Relaxed structures from a DFT study of the etch step (*N)2GeF2 + HF(g) + H2O(g) → (*N)GeF3···*NH + H2O(g) (HF adding across the Ge-N back bond, with H2O as the proton's relay; once the site has reacted with 1 HF; Ge in place of the reacting Si atom; the site also has a dative bond to *NH2) on β-Si3N4(0001) with 6.0 NH2 and 6.0 NH per nm²

They can include metastable forms, forms that only their symmetry keeps from distorting, and reference structures, such as a clean host or a free molecule. Many lattices were held, and may come from another functional. Learned potentials proposed many of the starting structures, and made any amorphous part.

A slab (3 F, 1 Ge, 45 H, 68 N and 44 Si atoms), relaxed in r2SCAN+rVV10 with the first 60 atoms held:
161
Lattice="13.1581 0 0 -6.5791 11.3953 0 0 0 25" pbc="T T F"
H 10.907 0.976 6
H 6.859 1.361 6
H 1.971 1.461 6
H 4.328 4.775 6
H 0.28 5.159 6
H 8.55 5.26 6
H -2.251 8.573 6
H 6.859 8.958 6
H 1.971 9.058 6
H 4.546 1.866 6.36
H -0.657 2.727 6.36
H 9.269 3.005 6.359
H -2.033 5.664 6.36
H 5.922 6.525 6.36
H 2.689 6.803 6.359
H 4.546 9.463 6.36
H -0.657 10.323 6.36
H -3.89 10.602 6.359
N 8.772 0 7.197
Si 10.487 0.212 7.197
Si 7.731 1.379 7.197
Si 1.52 2.207 7.197
N -0.203 2.392 7.197
N 4.609 2.426 7.197
N 8.752 2.779 7.197
N 2.193 3.798 7.197
Si 3.908 4.011 7.197
Si 1.152 5.177 7.197
Si 8.099 6.006 7.197
N -1.97 6.225 7.197
N 6.376 6.191 7.197
N 2.173 6.577 7.197
N -4.386 7.597 7.197
Si -2.672 7.809 7.197
Si 7.731 8.975 7.197
Si 1.52 9.804 7.197
N -0.203 9.989 7.197
N 4.609 10.023 7.197
N -4.406 10.375 7.197
N 4.386 0 8.649
N 10.985 1.02 8.649
N 1.97 1.372 8.649
N 6.783 1.406 8.649
Si 5.059 1.591 8.649
Si -1.152 2.42 8.649
Si 9.251 3.586 8.649
N -2.193 3.799 8.649
N 4.406 4.818 8.649
N 0.203 5.205 8.649
N 8.549 5.171 8.649
Si -1.52 5.389 8.649
Si 5.427 6.218 8.649
Si 2.672 7.384 8.649
N 4.386 7.597 8.649
N -2.173 8.617 8.649
N 1.97 8.969 8.649
N 6.782 9.003 8.649
Si 5.059 9.188 8.649
Si -1.152 10.017 8.649
Si -3.908 11.183 8.649
Si 10.505 0.198 10.11
Si 7.746 1.382 10.095
Si 1.5 2.211 10.115
N -0.227 2.404 10.117
N 4.607 2.413 10.088
N 8.759 2.787 10.088
N 2.194 3.78 10.148
Si 3.914 4.003 10.106
Si 1.156 5.181 10.109
Si 8.072 6.008 10.098
N -1.951 6.234 10.079
N 6.349 6.184 10.097
N 2.177 6.583 10.09
N 8.77 7.588 10.115
Si -2.671 7.809 10.1
Si 7.739 8.972 10.097
Si 1.511 9.803 10.103
N -0.211 9.993 10.089
N 4.629 10.013 10.097
N -4.371 10.357 10.09
N 2.208 11.394 10.133
N 6.816 1.421 11.547
Si 5.105 1.612 11.546
Si -1.242 2.473 11.521
Si 9.206 3.625 11.54
Si -1.508 5.427 11.54
N -2.184 8.621 11.544
N 6.801 9.006 11.547
Si -1.156 10.007 11.55
N 4.415 0.03 11.614
N 11.021 1.003 11.584
N 1.773 1.238 11.593
N 10.915 3.853 11.581
N 4.376 4.805 11.559
N 0.211 5.19 11.56
N 8.493 5.18 11.551
Si 5.403 6.193 11.563
Si 2.67 7.396 11.551
N 4.386 7.593 11.637
N 1.952 8.968 11.553
Si 5.086 9.171 11.553
Si -3.844 11.123 11.562
H 0.864 0.76 11.686
N 4.597 2.479 12.906
N 8.752 2.727 12.919
N 6.404 6.203 12.946
N -2.017 6.288 12.908
N 2.186 6.512 12.925
N -0.155 10.019 12.928
N 4.569 10.034 12.927
N -4.309 10.242 12.928
Si 10.472 0.19 13.041
Si 7.727 1.364 13.021
Si 3.858 4.007 13.029
Si 1.153 5.165 13.039
Si 8.099 6.008 13.022
Si -2.701 7.85 13.034
Si 7.733 8.954 13.02
Si 1.536 9.799 13.02
N -0.414 2.64 13.078
N 8.758 7.585 13.138
N 8.769 0 13.166
N 2.156 3.772 13.232
H -0.54 3.606 13.43
H 4.22 1.836 13.602
H -2.352 5.661 13.636
H 2.933 6.477 13.621
H 6.05 6.858 13.644
H 4.213 9.399 13.641
H -0.513 10.66 13.635
H -1.037 2.116 13.732
H 9.367 2.916 13.702
Ge 1.379 2.148 13.754
H -4.25 10.821 13.761
F 0.521 0.542 13.969
F 2.815 1.271 14.413
N 6.743 1.31 14.429
N 4.304 4.912 14.43
N 0.115 5.162 14.402
N 8.665 5.18 14.431
N 6.752 8.919 14.432
N 2.094 8.973 14.422
N 10.983 0.982 14.493
N -2.173 8.501 14.531
H 6.06 2.033 14.599
H 5.282 5.096 14.601
H -0.499 5.935 14.602
H 1.785 8.024 14.583
H -1.186 8.723 14.571
H 6.198 9.746 14.606
H 8.187 4.334 14.709
H 11.858 0.689 14.916
H -2.695 9.289 14.893
H 10.283 1.179 15.192
H 0.409 4.632 15.213
H 8.809 5.788 15.228
H 7.166 0.968 15.279
H 3.819 4.628 15.272
H 7.271 8.665 15.264
H 2.104 9.512 15.277
F 0.874 2.642 15.401

A slab (3 F, 1 Ge, 45 H, 68 N and 44 Si atoms), relaxed in r2SCAN+rVV10 with the first 60 atoms held:
161
Lattice="13.1581 0 0 -6.5791 11.3953 0 0 0 25" pbc="T T F"
H 10.907 0.976 6
H 6.859 1.361 6
H 1.971 1.461 6
H 4.328 4.775 6
H 0.28 5.159 6
H 8.55 5.26 6
H -2.251 8.573 6
H 6.859 8.958 6
H 1.971 9.058 6
H 4.546 1.866 6.36
H -0.657 2.727 6.36
H 9.269 3.005 6.359
H -2.033 5.664 6.36
H 5.922 6.525 6.36
H 2.689 6.803 6.359
H 4.546 9.463 6.36
H -0.657 10.323 6.36
H -3.89 10.602 6.359
N 8.772 0 7.197
Si 10.487 0.212 7.197
Si 7.731 1.379 7.197
Si 1.52 2.207 7.197
N -0.203 2.392 7.197
N 4.609 2.426 7.197
N 8.752 2.779 7.197
N 2.193 3.798 7.197
Si 3.908 4.011 7.197
Si 1.152 5.177 7.197
Si 8.099 6.006 7.197
N -1.97 6.225 7.197
N 6.376 6.191 7.197
N 2.173 6.577 7.197
N -4.386 7.597 7.197
Si -2.672 7.809 7.197
Si 7.731 8.975 7.197
Si 1.52 9.804 7.197
N -0.203 9.989 7.197
N 4.609 10.023 7.197
N -4.406 10.375 7.197
N 4.386 0 8.649
N 10.985 1.02 8.649
N 1.97 1.372 8.649
N 6.783 1.406 8.649
Si 5.059 1.591 8.649
Si -1.152 2.42 8.649
Si 9.251 3.586 8.649
N -2.193 3.799 8.649
N 4.406 4.818 8.649
N 0.203 5.205 8.649
N 8.549 5.171 8.649
Si -1.52 5.389 8.649
Si 5.427 6.218 8.649
Si 2.672 7.384 8.649
N 4.386 7.597 8.649
N -2.173 8.617 8.649
N 1.97 8.969 8.649
N 6.782 9.003 8.649
Si 5.059 9.188 8.649
Si -1.152 10.017 8.649
Si -3.908 11.183 8.649
Si 10.496 0.191 10.101
Si 7.742 1.379 10.094
N -0.225 2.408 10.104
N 4.625 2.422 10.087
N 8.755 2.785 10.086
Si 3.912 3.995 10.099
Si 1.163 5.173 10.1
Si 8.08 6.014 10.095
N -1.95 6.226 10.082
N 6.355 6.19 10.091
N 2.176 6.583 10.092
N -4.384 7.595 10.117
Si -2.665 7.808 10.102
Si 7.744 8.987 10.098
Si 1.502 9.805 10.099
N -0.217 9.989 10.091
N 4.627 10.011 10.096
N -4.382 10.378 10.093
N 2.201 11.39 10.124
Si 1.507 2.171 10.169
N 2.193 3.779 10.184
N 6.811 1.411 11.545
Si 5.095 1.588 11.536
Si -1.252 2.442 11.482
Si 9.204 3.616 11.537
N 4.389 4.822 11.548
N 8.495 5.175 11.547
Si -1.519 5.409 11.539
Si 2.673 7.414 11.539
N -2.16 8.594 11.549
N 6.805 8.996 11.549
N 4.402 0.016 11.616
N 10.991 0.996 11.57
N 1.888 1.322 11.631
N 10.915 3.835 11.582
N 0.215 5.178 11.56
Si 5.415 6.219 11.551
N 4.387 7.603 11.636
N 1.948 8.975 11.551
Si 5.094 9.183 11.554
Si -1.169 10.004 11.553
Si -3.896 11.181 11.568
N 4.634 2.484 12.908
N 8.742 2.725 12.918
N 6.404 6.213 12.944
N -2.007 6.265 12.919
N 2.176 6.539 12.919
N -0.161 10.013 12.932
N 4.56 10.032 12.928
N -4.275 10.207 12.908
Si 10.468 0.19 13.032
Si 7.72 1.358 13.016
N -0.387 2.588 13.004
Si 3.966 4.027 13.009
Si 1.128 5.222 13.025
Si 8.102 5.998 13.019
Si -2.694 7.836 13.034
Si 7.746 8.948 13.013
Si 1.529 9.8 13.019
N 8.765 7.568 13.146
N 2.187 11.393 13.169
N 2.202 3.795 13.333
Ge 1.366 1.856 13.419
H -0.441 3.55 13.356
H 4.214 1.847 13.587
H -2.389 5.638 13.626
H 2.901 6.532 13.637
H 6.084 6.919 13.61
H 4.204 9.394 13.639
H -0.515 10.663 13.633
H -0.998 2.096 13.693
H 9.391 2.875 13.682
H -4.099 10.712 13.769
F 0.421 0.378 13.872
F 2.819 1.154 14.267
N 6.746 1.298 14.433
H 2.18 3.797 14.362
N 4.361 4.92 14.432
N 0.186 5.165 14.441
N 8.66 5.162 14.427
N 6.753 8.889 14.422
N 2.087 8.977 14.429
N 10.982 1.009 14.474
H 5.331 5.191 14.529
N -2.16 8.473 14.538
H 6.068 2.024 14.613
H -0.529 5.848 14.636
H 1.729 8.053 14.625
H -1.182 8.738 14.555
H 6.215 9.726 14.6
H 8.209 4.293 14.678
H 11.85 0.695 14.896
H -2.703 9.23 14.931
F 0.966 2.51 15.139
H 0.317 4.454 15.149
H 10.278 1.191 15.174
H 8.768 5.762 15.235
H 7.185 0.959 15.277
H 3.993 4.574 15.309
H 7.272 8.629 15.252
H 2.115 9.542 15.267

A slab (3 F, 1 Ge, 45 H, 68 N and 44 Si atoms), relaxed in r2SCAN+rVV10 with the first 60 atoms held:
161
Lattice="13.1581 0 0 -6.5791 11.3953 0 0 0 25" pbc="T T F"
H 10.907 0.976 6
H 6.859 1.361 6
H 1.971 1.461 6
H 4.328 4.775 6
H 0.28 5.159 6
H 8.55 5.26 6
H -2.251 8.573 6
H 6.859 8.958 6
H 1.971 9.058 6
H 4.546 1.866 6.36
H -0.657 2.727 6.36
H 9.268 3.005 6.359
H -2.033 5.664 6.36
H 5.922 6.525 6.36
H 2.69 6.803 6.359
H 4.546 9.463 6.36
H -0.657 10.323 6.36
H -3.89 10.602 6.359
N 8.772 0 7.197
Si 10.487 0.212 7.197
Si 7.731 1.378 7.197
Si 1.52 2.207 7.197
N -0.203 2.392 7.197
N 4.609 2.426 7.197
N 8.752 2.779 7.197
N 2.193 3.798 7.197
Si 3.908 4.011 7.197
Si 1.152 5.177 7.197
Si 8.099 6.006 7.197
N -1.97 6.225 7.197
N 6.376 6.19 7.197
N 2.173 6.577 7.197
N -4.386 7.597 7.197
Si -2.672 7.809 7.197
Si 7.731 8.975 7.197
Si 1.52 9.804 7.197
N -0.203 9.989 7.197
N 4.609 10.023 7.197
N -4.406 10.375 7.197
N 4.386 0 8.649
N 10.985 1.02 8.649
N 1.97 1.372 8.649
N 6.782 1.406 8.649
Si 5.059 1.591 8.649
Si -1.152 2.42 8.649
Si 9.251 3.586 8.649
N -2.193 3.798 8.649
N 4.406 4.818 8.649
N 0.203 5.205 8.649
N 8.549 5.171 8.649
Si -1.52 5.39 8.649
Si 5.427 6.218 8.649
Si 2.672 7.384 8.649
N 4.386 7.597 8.649
N -2.173 8.617 8.649
N 1.97 8.969 8.649
N 6.782 9.003 8.649
Si 5.059 9.188 8.649
Si -1.152 10.017 8.649
Si -3.908 11.183 8.649
N 8.787 -0.001 10.133
Si 10.505 0.198 10.111
Si 7.746 1.382 10.096
Si 1.5 2.211 10.116
N -0.228 2.405 10.118
N 4.606 2.413 10.088
N 8.758 2.787 10.089
N 2.193 3.78 10.149
Si 3.913 4.003 10.106
Si 1.155 5.181 10.11
Si 8.072 6.009 10.098
N -1.952 6.234 10.079
N 6.349 6.183 10.097
N 2.177 6.583 10.091
N 8.77 7.588 10.115
Si -2.671 7.809 10.1
Si 7.739 8.972 10.097
Si 1.511 9.803 10.103
N -0.212 9.993 10.089
N 4.629 10.013 10.097
N -4.371 10.357 10.091
N 6.815 1.422 11.547
Si 5.104 1.612 11.546
Si -1.242 2.474 11.522
Si 9.206 3.626 11.54
Si -1.508 5.427 11.54
N -2.184 8.621 11.544
N 6.801 9.007 11.548
Si -1.157 10.007 11.55
N 4.414 0.03 11.614
N 11.021 1.003 11.584
N 1.772 1.239 11.593
N 10.915 3.854 11.581
N 4.375 4.805 11.56
N 0.21 5.191 11.561
N 8.493 5.181 11.551
Si 5.402 6.193 11.564
Si 2.671 7.396 11.551
N 4.386 7.593 11.637
N 1.952 8.969 11.553
Si 5.086 9.171 11.553
Si -3.845 11.124 11.563
H 0.864 0.762 11.688
N 4.593 2.477 12.906
N 8.751 2.728 12.919
N 6.403 6.203 12.947
N -2.019 6.288 12.908
N 2.187 6.513 12.925
N -0.155 10.019 12.928
N 4.569 10.033 12.928
N -4.309 10.244 12.93
Si 10.472 0.189 13.041
Si 7.726 1.365 13.021
Si 3.855 4.006 13.029
Si 1.152 5.167 13.04
Si 8.098 6.009 13.022
Si -2.701 7.851 13.034
Si 7.733 8.955 13.02
Si 1.536 9.8 13.02
N -0.417 2.643 13.081
N 8.758 7.586 13.138
N 8.769 0.001 13.165
N 2.153 3.774 13.237
H -0.543 3.609 13.431
H 4.213 1.834 13.601
H -2.355 5.661 13.636
H 2.936 6.476 13.62
H 6.05 6.859 13.643
H 4.209 9.398 13.64
H -0.513 10.66 13.635
H -1.044 2.119 13.734
H 9.36 2.923 13.705
Ge 1.372 2.153 13.763
H -4.255 10.825 13.762
F 0.519 0.544 13.971
F 2.81 1.279 14.422
N 6.742 1.312 14.428
N 4.304 4.911 14.43
N 0.114 5.168 14.402
N 8.662 5.183 14.433
N 6.752 8.919 14.432
N 2.094 8.974 14.422
N 10.985 0.981 14.493
N -2.172 8.501 14.531
H 6.055 2.033 14.594
H 5.283 5.094 14.598
H -0.502 5.941 14.598
H 1.788 8.024 14.583
H -1.183 8.712 14.57
H 6.193 9.744 14.605
H 8.178 4.343 14.718
H 11.861 0.686 14.913
H -2.684 9.299 14.886
H 10.286 1.174 15.194
H 0.406 4.642 15.216
H 8.814 5.795 15.226
H 7.165 0.975 15.281
H 3.822 4.627 15.273
H 7.271 8.668 15.265
H 2.103 9.513 15.277
F 0.862 2.646 15.408

A slab (3 F, 1 Ge, 45 H, 68 N and 44 Si atoms), relaxed in r2SCAN+rVV10 with the first 60 atoms held:
161
Lattice="13.1581 0 0 -6.5791 11.3953 0 0 0 25" pbc="T T F"
H 10.907 0.976 6
H 6.859 1.361 6
H 1.971 1.461 6
H 4.328 4.775 6
H 0.28 5.159 6
H 8.55 5.26 6
H -2.251 8.573 6
H 6.859 8.958 6
H 1.971 9.058 6
H 4.546 1.866 6.36
H -0.657 2.727 6.36
H 9.269 3.005 6.359
H -2.033 5.664 6.36
H 5.922 6.525 6.36
H 2.689 6.803 6.359
H 4.546 9.463 6.36
H -0.657 10.323 6.36
H -3.89 10.602 6.359
N 8.772 0 7.197
Si 10.487 0.212 7.197
Si 7.731 1.379 7.197
Si 1.52 2.207 7.197
N -0.203 2.392 7.197
N 4.609 2.426 7.197
N 8.752 2.779 7.197
N 2.193 3.798 7.197
Si 3.908 4.011 7.197
Si 1.152 5.177 7.197
Si 8.099 6.006 7.197
N -1.97 6.225 7.197
N 6.376 6.191 7.197
N 2.173 6.577 7.197
N -4.386 7.597 7.197
Si -2.672 7.809 7.197
Si 7.731 8.975 7.197
Si 1.52 9.804 7.197
N -0.203 9.989 7.197
N 4.609 10.023 7.197
N -4.406 10.375 7.197
N 4.386 0 8.649
N 10.985 1.02 8.649
N 1.97 1.372 8.649
N 6.783 1.406 8.649
Si 5.059 1.591 8.649
Si -1.152 2.42 8.649
Si 9.251 3.586 8.649
N -2.193 3.799 8.649
N 4.406 4.818 8.649
N 0.203 5.205 8.649
N 8.549 5.171 8.649
Si -1.52 5.389 8.649
Si 5.427 6.218 8.649
Si 2.672 7.384 8.649
N 4.386 7.597 8.649
N -2.173 8.617 8.649
N 1.97 8.969 8.649
N 6.782 9.003 8.649
Si 5.059 9.188 8.649
Si -1.152 10.017 8.649
Si -3.908 11.183 8.649
Si 10.547 0.219 10.148
Si 7.759 1.381 10.094
Si 1.41 2.241 10.068
N -0.281 2.349 10.127
N 4.602 2.405 10.093
N 8.741 2.795 10.076
Si 3.908 3.998 10.105
Si 1.147 5.191 10.115
Si 8.083 6.008 10.092
N 6.364 6.194 10.08
N -1.928 6.261 10.071
N 2.188 6.573 10.083
N -4.38 7.591 10.118
Si -2.664 7.811 10.098
Si 7.733 8.956 10.092
Si 1.531 9.81 10.106
N -0.201 9.99 10.088
N 4.635 10.013 10.09
N -4.382 10.354 10.088
N 8.812 0.004 10.153
N 2.183 3.778 10.187
N 6.823 1.4 11.548
Si 5.126 1.594 11.528
Si 9.206 3.636 11.522
N -2.249 3.896 11.461
N 4.415 4.802 11.55
N 8.485 5.192 11.548
Si -1.501 5.431 11.523
Si 5.428 6.2 11.537
Si 2.673 7.382 11.54
N 6.799 8.997 11.543
Si 5.078 9.138 11.516
Si -3.799 11.044 11.545
N 4.432 0.006 11.635
N 1.852 1.212 11.589
N 0.23 5.273 11.58
N 4.388 7.565 11.59
N -2.199 8.635 11.555
N 1.941 8.948 11.555
Si -1.128 9.99 11.553
H 0.925 0.763 11.687
N 11.07 0.941 11.694
Si -1.337 2.501 11.872
F 0.238 2.827 12.394
N 4.573 2.474 12.872
N 8.789 2.737 12.904
N 6.417 6.235 12.923
N -2.013 6.28 12.91
N 2.229 6.491 12.927
N 4.522 9.916 12.896
N -0.154 10.01 12.946
N -4.432 10.312 12.934
Si 7.783 1.383 13.007
Si 8.109 6.011 13.024
Si -2.694 7.837 13.042
Si 7.701 8.943 13.026
Si 1.539 9.786 13.023
Si 10.49 0.085 13.132
Si 3.988 4.069 13.051
Si 1.152 5.172 13.059
N 8.76 7.603 13.169
N 2.19 11.371 13.179
Ge 1.882 2.088 13.327
N 2.281 3.843 13.352
H 9.706 2.716 13.472
N 11.36 2.783 13.634
H -2.434 5.65 13.595
H 2.966 6.505 13.631
H 6.048 6.88 13.621
H 4.205 9.26 13.604
H -0.491 10.705 13.612
H 4.587 1.899 13.705
H -1.494 3.729 13.848
H -4.026 10.665 13.793
F 0.593 1.338 14.254
F 2.978 1.203 14.42
N 6.763 1.346 14.418
H 11.771 2.231 14.37
N 8.671 5.185 14.409
N 2.063 8.936 14.437
N 6.719 8.907 14.436
H 8.582 4.186 14.516
N 4.502 4.891 14.463
N 0.167 5.175 14.451
H 1.724 7.988 14.543
N -2.182 8.533 14.522
H 5.478 5.107 14.604
H -0.511 5.907 14.604
H -1.242 8.905 14.552
H 6.066 9.663 14.589
H 6.324 2.224 14.667
N 10.911 0.437 14.791
H 11.9 0.433 15.019
H -2.815 9.126 15.037
H 7.274 1.007 15.226
H 4.028 4.624 15.315
H 0.531 4.777 15.303
H 8.843 5.692 15.263
H 7.208 8.66 15.287
H 1.918 9.456 15.294
H 3.873 11.136 15.372

A slab (3 F, 1 Ge, 45 H, 68 N and 44 Si atoms), relaxed in r2SCAN+rVV10 with the first 60 atoms held:
161
Lattice="13.1581 0 0 -6.5791 11.3953 0 0 0 25" pbc="T T F"
H 10.907 0.976 6
H 6.859 1.361 6
H 1.971 1.461 6
H 4.328 4.775 6
H 0.28 5.159 6
H 8.55 5.26 6
H -2.251 8.573 6
H 6.859 8.958 6
H 1.971 9.058 6
H 4.546 1.866 6.36
H -0.657 2.727 6.36
H 9.269 3.005 6.359
H -2.033 5.664 6.36
H 5.922 6.525 6.36
H 2.689 6.803 6.359
H 4.546 9.463 6.36
H -0.657 10.323 6.36
H -3.89 10.602 6.359
N 8.772 0 7.197
Si 10.487 0.212 7.197
Si 7.731 1.379 7.197
Si 1.52 2.207 7.197
N -0.203 2.392 7.197
N 4.609 2.426 7.197
N 8.752 2.779 7.197
N 2.193 3.798 7.197
Si 3.908 4.011 7.197
Si 1.152 5.177 7.197
Si 8.099 6.006 7.197
N -1.97 6.225 7.197
N 6.376 6.191 7.197
N 2.173 6.577 7.197
N -4.386 7.597 7.197
Si -2.672 7.809 7.197
Si 7.731 8.975 7.197
Si 1.52 9.804 7.197
N -0.203 9.989 7.197
N 4.609 10.023 7.197
N -4.406 10.375 7.197
N 4.386 0 8.649
N 10.985 1.02 8.649
N 1.97 1.372 8.649
N 6.783 1.406 8.649
Si 5.059 1.591 8.649
Si -1.152 2.42 8.649
Si 9.251 3.586 8.649
N -2.193 3.799 8.649
N 4.406 4.818 8.649
N 0.203 5.205 8.649
N 8.549 5.171 8.649
Si -1.52 5.389 8.649
Si 5.427 6.218 8.649
Si 2.672 7.384 8.649
N 4.386 7.597 8.649
N -2.173 8.617 8.649
N 1.97 8.969 8.649
N 6.782 9.003 8.649
Si 5.059 9.188 8.649
Si -1.152 10.017 8.649
Si -3.908 11.183 8.649
Si 10.496 0.191 10.101
Si 7.742 1.379 10.094
N -0.225 2.409 10.104
N 4.625 2.422 10.087
N 8.754 2.785 10.086
Si 3.912 3.995 10.099
Si 1.163 5.173 10.1
Si 8.08 6.015 10.095
N -1.951 6.226 10.083
N 6.356 6.19 10.091
N 2.177 6.583 10.092
N -4.384 7.595 10.117
Si -2.666 7.808 10.102
Si 7.743 8.987 10.098
Si 1.501 9.805 10.099
N -0.217 9.99 10.09
N 4.627 10.011 10.095
N -4.382 10.378 10.094
N 2.201 11.391 10.123
Si 1.507 2.171 10.169
N 2.193 3.778 10.184
N 6.811 1.411 11.544
Si 5.095 1.588 11.536
Si -1.253 2.443 11.482
Si 9.203 3.617 11.537
N 4.389 4.822 11.548
N 8.496 5.176 11.547
Si -1.519 5.409 11.54
Si 2.674 7.414 11.538
N -2.161 8.594 11.549
N 1.948 8.975 11.55
N 6.805 8.997 11.549
N 4.403 0.016 11.616
N 10.991 0.997 11.569
N 1.888 1.322 11.632
N 10.915 3.836 11.583
N 0.215 5.179 11.56
Si 5.415 6.219 11.551
N 4.387 7.603 11.636
Si 5.094 9.184 11.554
Si -1.169 10.004 11.552
Si -3.896 11.181 11.569
N 4.633 2.483 12.908
N 8.739 2.727 12.918
N 6.404 6.212 12.944
N -2.007 6.266 12.92
N 2.176 6.539 12.919
N -0.16 10.013 12.931
N 4.56 10.034 12.929
N -4.274 10.207 12.91
Si 10.468 0.191 13.032
Si 7.719 1.358 13.016
N -0.389 2.588 13.005
Si 3.965 4.027 13.009
Si 1.128 5.223 13.024
Si 8.101 5.999 13.018
Si -2.694 7.837 13.034
Si 7.747 8.948 13.013
Si 1.53 9.801 13.018
N 8.765 7.568 13.144
N 2.186 11.393 13.168
N 2.201 3.796 13.332
Ge 1.364 1.857 13.419
H -0.443 3.549 13.359
H 4.21 1.846 13.586
H -2.388 5.638 13.626
H 2.902 6.53 13.636
H 6.085 6.92 13.61
H 4.202 9.395 13.638
H -0.516 10.66 13.633
H -1.002 2.093 13.693
H 9.375 2.892 13.689
H -4.109 10.717 13.771
F 0.422 0.379 13.878
F 2.817 1.157 14.268
N 6.745 1.299 14.433
H 2.179 3.797 14.361
N 4.361 4.92 14.431
N 0.184 5.163 14.439
N 8.657 5.164 14.429
N 6.754 8.888 14.421
N 2.089 8.978 14.428
N 10.983 1.01 14.473
H 5.331 5.191 14.528
N -2.158 8.473 14.538
H 6.065 2.021 14.613
H -0.531 5.846 14.635
H 1.733 8.054 14.628
H -1.174 8.713 14.558
H 6.213 9.724 14.598
H 8.192 4.306 14.692
H 11.848 0.693 14.898
H -2.68 9.253 14.915
F 0.965 2.513 15.139
H 0.317 4.453 15.147
H 10.28 1.207 15.169
H 8.779 5.771 15.231
H 7.178 0.952 15.277
H 3.992 4.575 15.308
H 7.275 8.631 15.252
H 2.122 9.545 15.266
